Relaxed surfaces of Cu7Si2 (P-3m1)

Miller indices refer to the conventional cell with roughly a = 4.1 Å, c = 7.6 Å. A slab's termination, or an adsorbate's site, needn't be the most stable one. Unless it was free, the lattice is the bulk crystal's, which may come from another functional.

A (01-13) slab with H added as an adsorbate (56 Cu, 1 H and 16 Si atoms), relaxed in RPBE with the first 36 atoms held:
73
Lattice="8.2553 0 0 -2.0638 13.1614 0 0 0 20.5747" pbc="T T F"
Cu 2.045 2.915 5.84
Cu 6.172 2.915 5.84
Cu -0.017 1.408 5.928
Cu 4.111 1.408 5.928
Cu 2.05 5.967 5.909
Cu 6.178 5.967 5.909
Si -0.014 7.342 5.905
Si 4.113 7.342 5.905
Cu -0.024 10.284 5.938
Cu 4.104 10.284 5.938
Cu 2.043 11.789 5.909
Cu 6.17 11.789 5.909
Si -0.018 13.137 5.93
Si 4.11 13.137 5.93
Cu -0.018 4.321 6.021
Cu 4.109 4.321 6.021
Cu 2.047 8.702 6.008
Cu 6.175 8.702 6.008
Cu 2.064 1.507 7.939
Cu 6.191 1.507 7.939
Cu 0 5.927 7.892
Cu 4.128 5.927 7.892
Cu 0 0 8.001
Cu 4.128 0 8.001
Si 0 2.908 8.024
Si 4.128 2.908 8.024
Cu 2.064 4.37 8.025
Cu 6.191 4.37 8.025
Cu 0 8.791 7.978
Cu 4.128 8.791 7.978
Si 2.064 10.253 7.978
Si 6.191 10.253 7.978
Cu 2.064 7.234 8.11
Cu 6.191 7.234 8.11
Cu 0 11.655 8.063
Cu 4.128 11.655 8.063
Cu 3.713 4.399 9.915
Cu 7.773 1.48 9.981
Cu 1.734 2.69 10.043
Cu 5.781 3.055 10.036
Cu -0.301 7.3 9.977
Cu 1.871 8.717 10.044
Cu 5.913 8.93 9.953
Cu 1.777 11.75 9.991
Si 1.8 0.116 10.093
Cu -0.159 4.373 10.058
Cu 3.806 10.261 10.089
Si 5.996 5.724 10.199
Cu 4.014 7.28 10.157
Cu -0.142 10.096 10.242
Cu 6.092 11.668 10.159
Cu 3.969 1.316 10.259
Si 1.871 5.989 10.25
Si 3.944 12.954 10.426
Cu 1.967 4.239 12.041
Cu 6.132 7.35 12.03
Cu -0.032 0.213 12.123
Cu 6.064 1.613 12.111
Si 0.039 2.722 12.136
Si 4.137 3.104 12.102
Cu 4.205 5.586 12.079
Cu 0.114 6.001 12.088
Si 0.099 8.49 12.136
Si 4.215 8.926 12.117
Cu -0.036 11.9 12.074
Cu 2.24 1.513 12.249
Cu 6.414 4.253 12.221
Cu 1.978 10.166 12.2
Cu 2.31 7.447 12.27
Cu 6.445 9.947 12.255
Cu 4.407 11.415 12.254
Cu 2.287 12.853 12.297
H 1.372 11.626 13.084

A (01-13) slab with H added as an adsorbate (56 Cu, 1 H and 16 Si atoms), relaxed in RPBE with the first 36 atoms held:
73
Lattice="8.2553 0 0 -2.0638 13.1614 0 0 0 20.5747" pbc="T T F"
Cu 2.045 2.915 5.84
Cu 6.172 2.915 5.84
Cu -0.017 1.408 5.928
Cu 4.111 1.408 5.928
Cu 2.05 5.967 5.909
Cu 6.178 5.967 5.909
Si -0.014 7.342 5.905
Si 4.113 7.342 5.905
Cu -0.024 10.284 5.938
Cu 4.104 10.284 5.938
Cu 2.043 11.789 5.909
Cu 6.17 11.789 5.909
Si -0.018 13.137 5.93
Si 4.11 13.137 5.93
Cu -0.018 4.321 6.021
Cu 4.109 4.321 6.021
Cu 2.047 8.702 6.008
Cu 6.175 8.702 6.008
Cu 2.064 1.507 7.939
Cu 6.191 1.507 7.939
Cu 0 5.927 7.892
Cu 4.128 5.927 7.892
Cu 0 0 8.001
Cu 4.128 0 8.001
Si 0 2.908 8.024
Si 4.128 2.908 8.024
Cu 2.064 4.37 8.025
Cu 6.191 4.37 8.025
Cu 0 8.791 7.978
Cu 4.128 8.791 7.978
Si 2.064 10.253 7.978
Si 6.191 10.253 7.978
Cu 2.064 7.234 8.11
Cu 6.191 7.234 8.11
Cu 0 11.655 8.063
Cu 4.128 11.655 8.063
Cu 3.728 4.372 9.918
Cu 7.793 1.403 10.034
Cu 1.681 2.714 10.037
Cu 5.835 3.048 10.049
Cu -0.33 7.322 9.991
Cu 1.831 8.715 10.004
Cu 5.872 8.963 9.991
Si 1.779 0.119 10.079
Cu -0.174 4.406 10.068
Cu 3.756 10.275 10.071
Cu 6.007 11.693 10.07
Cu 1.692 11.76 10.065
Cu 3.931 1.419 10.161
Si 5.988 5.746 10.22
Si 1.86 5.964 10.235
Cu 3.99 7.285 10.161
Cu -0.199 10.102 10.238
Si 3.881 12.991 10.337
Cu 1.951 4.243 12.041
Cu 6.097 7.406 12.048
Cu 6.066 1.592 12.116
Si 0.027 2.704 12.145
Si 4.133 3.092 12.11
Cu 4.201 5.581 12.071
Cu 0.09 6.038 12.094
Si 4.167 8.964 12.106
Cu 1.934 10.155 12.123
Cu -0.107 11.886 12.071
Cu 2.23 1.509 12.228
Cu 6.411 4.245 12.232
Cu 2.275 7.461 12.231
Si 0.051 8.544 12.151
Cu 4.242 11.479 12.232
Cu 2.185 12.966 12.212
Cu 8.194 0.175 12.264
Cu 6.372 10.044 12.329
H -1.638 11.752 12.942

A (01-13) slab with OH added as an adsorbate (56 Cu, 1 H, 1 O and 16 Si atoms), relaxed in RPBE with the first 36 atoms held:
74
Lattice="8.2553 0 0 -2.0638 13.1614 0 0 0 20.5747" pbc="T T F"
Cu 2.045 2.915 5.84
Cu 6.172 2.915 5.84
Cu -0.017 1.408 5.928
Cu 4.111 1.408 5.928
Cu 2.05 5.967 5.909
Cu 6.178 5.967 5.909
Si -0.014 7.342 5.905
Si 4.113 7.342 5.905
Cu -0.024 10.284 5.938
Cu 4.104 10.284 5.938
Cu 2.043 11.789 5.909
Cu 6.17 11.789 5.909
Si -0.018 13.137 5.93
Si 4.11 13.137 5.93
Cu -0.018 4.321 6.021
Cu 4.109 4.321 6.021
Cu 2.047 8.702 6.008
Cu 6.175 8.702 6.008
Cu 2.064 1.507 7.939
Cu 6.191 1.507 7.939
Cu 0 5.927 7.892
Cu 4.128 5.927 7.892
Cu 0 0 8.001
Cu 4.128 0 8.001
Si 0 2.908 8.024
Si 4.128 2.908 8.024
Cu 2.064 4.37 8.025
Cu 6.191 4.37 8.025
Cu 0 8.791 7.978
Cu 4.128 8.791 7.978
Si 2.064 10.253 7.978
Si 6.191 10.253 7.978
Cu 2.064 7.234 8.11
Cu 6.191 7.234 8.11
Cu 0 11.655 8.063
Cu 4.128 11.655 8.063
Cu 3.728 4.393 9.916
Cu 1.985 8.766 9.929
Cu 5.979 8.908 9.93
Cu 7.796 1.488 9.982
Cu -0.219 7.298 9.981
Cu 1.751 11.695 10.031
Si 1.827 0.138 10.067
Cu 1.737 2.692 10.056
Cu 5.828 3.094 10.061
Cu -0.126 4.397 10.077
Cu 3.905 10.291 10.089
Cu 6.167 11.644 10.149
Cu 3.989 1.392 10.171
Si 6.048 5.761 10.221
Cu 4.055 7.28 10.188
Si 1.895 5.988 10.255
Si 3.961 12.968 10.337
Cu -0.079 9.926 10.499
Cu 1.978 4.233 12.046
Cu -0.055 11.896 12.011
Cu -0.02 0.209 12.117
Cu 6.085 1.597 12.097
Si 0.058 2.714 12.141
Si 4.157 3.096 12.105
Cu 4.223 5.578 12.07
Cu 0.103 6.026 12.132
Cu 6.16 7.395 12.055
Si 4.183 8.933 12.124
Cu 1.972 10.12 12.115
Cu 2.277 1.475 12.248
Cu 2.221 7.503 12.173
Cu 6.383 9.964 12.24
Cu 4.333 11.477 12.241
Cu 2.241 12.92 12.189
Cu 6.439 4.254 12.25
Si 0.042 8.416 12.845
O -0.061 8.715 14.511
H 0.787 8.839 14.966

A (01-13) slab with OH added as an adsorbate (56 Cu, 1 H, 1 O and 16 Si atoms), relaxed in RPBE with the first 36 atoms held:
74
Lattice="8.2553 0 0 -2.0638 13.1614 0 0 0 20.5747" pbc="T T F"
Cu 2.045 2.915 5.84
Cu 6.172 2.915 5.84
Cu -0.017 1.408 5.928
Cu 4.111 1.408 5.928
Cu 2.05 5.967 5.909
Cu 6.178 5.967 5.909
Si -0.014 7.342 5.905
Si 4.113 7.342 5.905
Cu -0.024 10.284 5.938
Cu 4.104 10.284 5.938
Cu 2.043 11.789 5.909
Cu 6.17 11.789 5.909
Si -0.018 13.137 5.93
Si 4.11 13.137 5.93
Cu -0.018 4.321 6.021
Cu 4.109 4.321 6.021
Cu 2.047 8.702 6.008
Cu 6.175 8.702 6.008
Cu 2.064 1.507 7.939
Cu 6.191 1.507 7.939
Cu 0 5.927 7.892
Cu 4.128 5.927 7.892
Cu 0 0 8.001
Cu 4.128 0 8.001
Si 0 2.908 8.024
Si 4.128 2.908 8.024
Cu 2.064 4.37 8.025
Cu 6.191 4.37 8.025
Cu 0 8.791 7.978
Cu 4.128 8.791 7.978
Si 2.064 10.253 7.978
Si 6.191 10.253 7.978
Cu 2.064 7.234 8.11
Cu 6.191 7.234 8.11
Cu 0 11.655 8.063
Cu 4.128 11.655 8.063
Cu 3.71 4.415 9.914
Cu 7.768 1.504 9.981
Cu 1.733 2.717 10.029
Cu 5.761 3.057 10.029
Cu -0.317 7.282 9.971
Cu 1.841 8.69 10.047
Cu 5.917 8.933 9.957
Si 1.783 0.125 10.083
Cu -0.183 4.361 10.05
Cu 4.007 7.279 10.143
Cu 3.772 10.234 10.081
Cu 1.774 11.779 10.069
Si 5.979 5.722 10.174
Si 1.847 5.975 10.217
Cu 6.082 11.664 10.151
Cu 3.952 1.322 10.265
Cu -0.131 10.113 10.293
Si 3.945 12.984 10.48
Cu 1.968 4.262 12.047
Cu 6.132 7.306 12.03
Cu 8.118 0.259 12.13
Cu 6.059 1.71 12.143
Si 4.111 3.117 12.099
Cu 4.195 5.591 12.087
Cu 0.105 5.97 12.088
Si 0.09 8.432 12.123
Si 4.232 8.87 12.115
Cu -0.159 11.99 12.067
Cu 2.177 1.554 12.221
Si 0.019 2.771 12.15
Cu 6.391 4.298 12.216
Cu 2.047 10.003 12.218
Cu 4.426 11.365 12.219
Cu 2.306 7.368 12.265
Cu 6.449 9.9 12.266
Cu 2.372 12.958 12.356
O 1.331 11.59 13.44
H 1.193 11.611 14.4

A (01-13) slab with OH added as an adsorbate (56 Cu, 1 H, 1 O and 16 Si atoms), relaxed in RPBE with the first 36 atoms held:
74
Lattice="8.2553 0 0 -2.0638 13.1614 0 0 0 20.5747" pbc="T T F"
Cu 2.045 2.915 5.84
Cu 6.172 2.915 5.84
Cu -0.017 1.408 5.928
Cu 4.111 1.408 5.928
Cu 2.05 5.967 5.909
Cu 6.178 5.967 5.909
Si -0.014 7.342 5.905
Si 4.113 7.342 5.905
Cu -0.024 10.284 5.938
Cu 4.104 10.284 5.938
Cu 2.043 11.789 5.909
Cu 6.17 11.789 5.909
Si -0.018 13.137 5.93
Si 4.11 13.137 5.93
Cu -0.018 4.321 6.021
Cu 4.109 4.321 6.021
Cu 2.047 8.702 6.008
Cu 6.175 8.702 6.008
Cu 2.064 1.507 7.939
Cu 6.191 1.507 7.939
Cu 0 5.927 7.892
Cu 4.128 5.927 7.892
Cu 0 0 8.001
Cu 4.128 0 8.001
Si 0 2.908 8.024
Si 4.128 2.908 8.024
Cu 2.064 4.37 8.025
Cu 6.191 4.37 8.025
Cu 0 8.791 7.978
Cu 4.128 8.791 7.978
Si 2.064 10.253 7.978
Si 6.191 10.253 7.978
Cu 2.064 7.234 8.11
Cu 6.191 7.234 8.11
Cu 0 11.655 8.063
Cu 4.128 11.655 8.063
Cu -0.41 4.359 9.924
Cu 5.779 2.741 10.023
Cu 1.701 3.041 10.041
Cu 3.924 4.411 10.048
Cu 3.778 7.294 9.99
Cu 5.91 8.694 10.009
Cu 1.754 8.964 10.005
Cu -0.393 10.221 10.035
Si 5.894 0.116 10.069
Cu 3.67 1.403 10.064
Cu 8.022 1.45 10.124
Cu -0.16 7.305 10.15
Cu 1.859 11.71 10.134
Cu 5.832 11.762 10.082
Si 1.82 5.751 10.18
Si 5.972 5.964 10.221
Cu 3.911 10.125 10.304
Si -0.258 13.03 10.326
Cu 6.092 4.267 12.046
Cu 1.959 7.352 12.049
Cu 1.94 1.672 12.145
Si 4.144 2.791 12.146
Si -0.002 3.102 12.126
Cu 0.049 5.595 12.064
Cu 4.212 5.995 12.103
Si 0.009 8.927 12.098
Cu 6.036 10.11 12.114
Cu 0.015 11.449 12.149
Cu 4.087 11.972 12.054
Cu 6.35 1.57 12.206
Cu 2.247 4.297 12.214
Cu 6.383 7.419 12.243
Si 4.166 8.477 12.151
Cu -1.922 13.077 12.194
Cu 4.041 0.304 12.338
Cu 2.196 9.94 12.378
O 2.535 11.753 13.427
H 2.768 11.801 14.37

A (01-13) slab (56 Cu and 16 Si atoms), relaxed in RPBE with the first 36 atoms held:
72
Lattice="8.2553 0 0 -2.0638 13.1614 0 0 0 20.5747" pbc="T T F"
Cu 2.045 2.915 5.84
Cu 6.172 2.915 5.84
Cu -0.017 1.408 5.928
Cu 4.111 1.408 5.928
Cu 2.05 5.967 5.909
Cu 6.178 5.967 5.909
Si -0.014 7.342 5.905
Si 4.113 7.342 5.905
Cu -0.024 10.284 5.938
Cu 4.104 10.284 5.938
Cu 2.043 11.789 5.909
Cu 6.17 11.789 5.909
Si -0.018 13.137 5.93
Si 4.11 13.137 5.93
Cu -0.018 4.321 6.021
Cu 4.109 4.321 6.021
Cu 2.047 8.702 6.008
Cu 6.175 8.702 6.008
Cu 2.064 1.507 7.939
Cu 6.191 1.507 7.939
Cu 0 5.927 7.892
Cu 4.128 5.927 7.892
Cu 0 0 8.001
Cu 4.128 0 8.001
Si 0 2.908 8.024
Si 4.128 2.908 8.024
Cu 2.064 4.37 8.025
Cu 6.191 4.37 8.025
Cu 0 8.791 7.978
Cu 4.128 8.791 7.978
Si 2.064 10.253 7.978
Si 6.191 10.253 7.978
Cu 2.064 7.234 8.11
Cu 6.191 7.234 8.11
Cu 0 11.655 8.063
Cu 4.128 11.655 8.063
Cu 3.718 4.383 9.916
Cu 7.787 1.486 9.985
Cu -0.302 7.309 9.99
Cu 1.86 8.71 10.008
Cu 5.914 8.933 9.96
Cu 1.756 11.755 10.039
Si 1.788 0.127 10.078
Cu 1.718 2.701 10.055
Cu 5.81 3.071 10.054
Cu -0.153 4.394 10.066
Cu 3.798 10.252 10.064
Cu 6.059 11.673 10.145
Cu 3.95 1.393 10.168
Si 6 5.74 10.206
Cu 4.012 7.288 10.165
Cu -0.154 10.094 10.247
Si 1.88 5.98 10.252
Si 3.927 13.004 10.341
Cu 6.125 7.376 12.041
Cu -0.058 11.893 12.022
Cu 8.223 0.202 12.129
Cu 6.083 1.612 12.114
Si 0.048 2.716 12.144
Si 4.141 3.085 12.109
Cu 1.97 4.237 12.052
Cu 4.212 5.574 12.068
Cu 0.12 6.027 12.103
Si 4.208 8.961 12.117
Cu 1.975 10.162 12.123
Cu 6.43 4.259 12.23
Cu 2.305 7.467 12.248
Si 0.086 8.529 12.159
Cu 4.314 11.47 12.214
Cu 2.233 12.945 12.217
Cu 2.253 1.478 12.25
Cu 6.415 10.002 12.259
